Relaxed structures: P63/mmc Ta2GaC(0001) on Fm-3m TiN(100)

8 cells of Ta2GaC(0001) on 7 of TiN(100), with [11-20] along [011]; the film is strained by −2.4% and −3.4% in the plane and +2.6% along its normal. The learned potential PET-MAD placed the film on the substrate, for up to three pairs of terminations. DFT then relaxed up to 6 Å on each side of the interface, with the rest of the substrate held and the rest of the film rigid, and the same atoms of each slab alone.

The interface (16 C, 16 Ga, 42 N, 32 Ta and 42 Ti atoms), relaxed in r2SCAN+rVV10:
148
Lattice="2.9929 0 0 0 20.9503 0 0 0 38.4" pbc="T T F"
N 0.001 0 6.888
N 0.001 2.993 6.888
N 0.001 5.985 6.888
N 0.001 8.978 6.888
N 0.001 11.971 6.888
N 0.001 14.964 6.888
N 0.001 17.957 6.888
Ti 1.496 1.494 7.07
Ti 1.496 4.487 7.07
Ti 1.496 7.48 7.07
Ti 1.496 10.473 7.07
Ti 1.496 13.466 7.07
Ti 1.496 16.459 7.07
Ti 1.496 19.451 7.07
Ti 2.991 -0.002 9.071
N 1.496 1.495 9.051
Ti 2.991 2.991 9.071
N 1.496 4.488 9.051
Ti 2.991 5.984 9.071
N 1.496 7.481 9.051
Ti 2.991 8.977 9.071
N 1.496 10.473 9.051
Ti 2.991 11.97 9.071
N 1.496 13.466 9.051
Ti 2.991 14.962 9.071
N 1.496 16.459 9.051
Ti 2.991 17.955 9.071
N 1.496 19.452 9.051
N 2.992 -0.001 11.181
Ti 1.494 1.496 11.151
N 2.992 2.992 11.181
Ti 1.494 4.489 11.151
N 2.992 5.984 11.181
Ti 1.494 7.482 11.151
N 2.992 8.977 11.181
Ti 1.494 10.475 11.151
N 2.992 11.97 11.181
Ti 1.494 13.468 11.151
N 2.992 14.963 11.181
Ti 1.494 16.461 11.151
N 2.992 17.956 11.181
Ti 1.494 19.454 11.151
N 1.494 1.494 13.249
N 1.494 19.454 13.237
Ti 2.991 0.003 13.269
Ti 2.991 2.993 13.28
N 1.495 4.486 13.26
Ti 2.991 5.979 13.313
N 1.495 7.484 13.305
Ti 2.991 8.981 13.344
N 1.495 10.473 13.305
Ti 2.991 11.975 13.312
N 1.494 13.47 13.261
Ti 2.991 14.97 13.284
N 1.494 16.463 13.25
Ti 2.991 17.955 13.267
N 2.991 2.963 15.339
N 2.991 14.998 15.331
Ti 1.494 16.492 15.347
N 2.991 17.969 15.329
Ti 1.495 19.456 15.329
N 2.991 20.942 15.318
Ti 1.495 1.463 15.354
Ti 1.495 4.472 15.373
N 2.991 5.986 15.398
Ti 1.495 7.487 15.379
Ti 1.495 10.47 15.377
N 2.991 11.979 15.403
Ti 1.495 13.496 15.376
N 2.991 8.979 15.475
Ti 2.991 15.054 17.34
Ti 2.991 18.038 17.346
Ti 2.991 20.874 17.325
Ti 2.991 2.895 17.36
Ti 2.991 5.779 17.422
Ti 2.991 12.187 17.435
N 1.495 4.33 17.526
N 1.495 13.625 17.547
N 1.495 19.453 17.504
Ti 2.991 8.997 17.561
N 1.495 1.413 17.741
N 1.495 16.56 17.766
N 1.494 7.389 18.23
N 1.495 10.63 18.335
Ta 2.991 1.202 19.741
Ta 1.495 3.973 19.71
Ta 1.495 14.026 19.733
Ta 2.991 16.659 19.726
Ta 1.495 19.461 19.69
Ta 2.991 6.524 19.937
Ta 2.991 11.339 19.925
Ta 1.494 8.941 19.951
C 1.495 17.661 20.94
C 1.495 2.067 20.97
C 2.991 14.968 21.049
C 2.991 20.311 21.01
C 2.991 4.663 21.097
C 1.495 12.385 21.09
C 1.495 7.218 21.265
C 2.991 9.775 21.276
Ta 1.494 0.239 22.278
Ta 2.991 2.861 22.294
Ta 1.495 15.916 22.297
Ta 2.991 18.537 22.262
Ta 1.495 5.444 22.425
Ta 2.991 13.294 22.358
Ta 2.991 8.075 22.491
Ta 1.495 10.715 22.473
Ga 2.991 1.102 24.574
Ga 1.494 3.721 24.574
Ga 2.991 6.34 24.574
Ga 1.494 8.959 24.574
Ga 2.991 11.578 24.574
Ga 1.494 14.196 24.574
Ga 2.991 16.815 24.574
Ga 1.494 19.434 24.574
Ta 1.495 0.22 26.765
Ta 2.991 2.838 26.765
Ta 1.495 5.457 26.765
Ta 2.991 8.076 26.765
Ta 1.495 10.695 26.765
Ta 2.991 13.314 26.765
Ta 1.495 15.933 26.765
Ta 2.991 18.551 26.765
C 1.497 1.962 28.061
C 0.001 4.58 28.061
C 1.497 7.199 28.061
C 0.001 9.818 28.061
C 1.497 12.437 28.061
C 0.001 15.055 28.061
C 1.497 17.674 28.061
C 0.001 20.293 28.061
Ta 0.001 1.087 29.342
Ta 1.498 3.706 29.342
Ta 0.001 6.324 29.342
Ta 1.498 8.943 29.342
Ta 0.001 11.562 29.342
Ta 1.498 14.181 29.342
Ta 0.001 16.799 29.342
Ta 1.498 19.418 29.342
Ga 1.495 0.216 31.531
Ga 2.992 2.834 31.531
Ga 1.495 5.453 31.531
Ga 2.992 8.072 31.531
Ga 1.495 10.691 31.531
Ga 2.992 13.31 31.531
Ga 1.495 15.928 31.531
Ga 2.992 18.547 31.531

The strained slab of P63/mmc Ta2GaC(0001) alone (16 C, 16 Ga and 32 Ta atoms), relaxed in r2SCAN+rVV10:
64
Lattice="2.9929 0 0 0 20.9503 0 0 0 25.6" pbc="T T F"
Ta 2.988 1.097 6.99
Ta 1.491 3.716 6.99
Ta 2.988 6.335 6.99
Ta 1.491 8.954 6.99
Ta 2.988 11.573 6.99
Ta 1.491 14.191 6.99
Ta 2.988 16.81 6.99
Ta 1.491 19.429 6.99
C 1.491 1.968 8.224
C 2.988 4.587 8.224
C 1.491 7.206 8.224
C 2.988 9.824 8.224
C 1.491 12.443 8.224
C 2.988 15.062 8.224
C 1.491 17.681 8.224
C 2.988 20.3 8.224
Ta 1.491 0.221 9.504
Ta 2.988 2.84 9.505
Ta 1.491 5.459 9.505
Ta 2.988 8.078 9.505
Ta 1.491 10.697 9.505
Ta 2.988 13.315 9.505
Ta 1.491 15.934 9.505
Ta 2.988 18.553 9.505
Ga 2.987 1.109 11.71
Ga 1.491 3.728 11.71
Ga 2.987 6.347 11.71
Ga 1.491 8.966 11.71
Ga 2.987 11.585 11.71
Ga 1.491 14.203 11.71
Ga 2.987 16.822 11.71
Ga 1.491 19.441 11.71
Ta 1.492 0.227 13.902
Ta 2.988 2.846 13.902
Ta 1.492 5.464 13.902
Ta 2.988 8.083 13.902
Ta 1.492 10.702 13.902
Ta 2.988 13.321 13.902
Ta 1.492 15.94 13.902
Ta 2.988 18.558 13.902
C 1.494 1.969 15.198
C 2.99 4.587 15.198
C 1.494 7.206 15.198
C 2.99 9.825 15.198
C 1.494 12.444 15.198
C 2.99 15.062 15.198
C 1.494 17.681 15.198
C 2.99 20.3 15.198
Ta 2.991 1.094 16.478
Ta 1.494 3.713 16.478
Ta 2.991 6.331 16.478
Ta 1.494 8.95 16.478
Ta 2.991 11.569 16.478
Ta 1.494 14.188 16.478
Ta 2.991 16.807 16.478
Ta 1.494 19.425 16.478
Ga 1.492 0.223 18.667
Ga 2.988 2.842 18.667
Ga 1.492 5.46 18.667
Ga 2.988 8.079 18.667
Ga 1.492 10.698 18.667
Ga 2.988 13.317 18.667
Ga 1.492 15.935 18.667
Ga 2.988 18.554 18.667
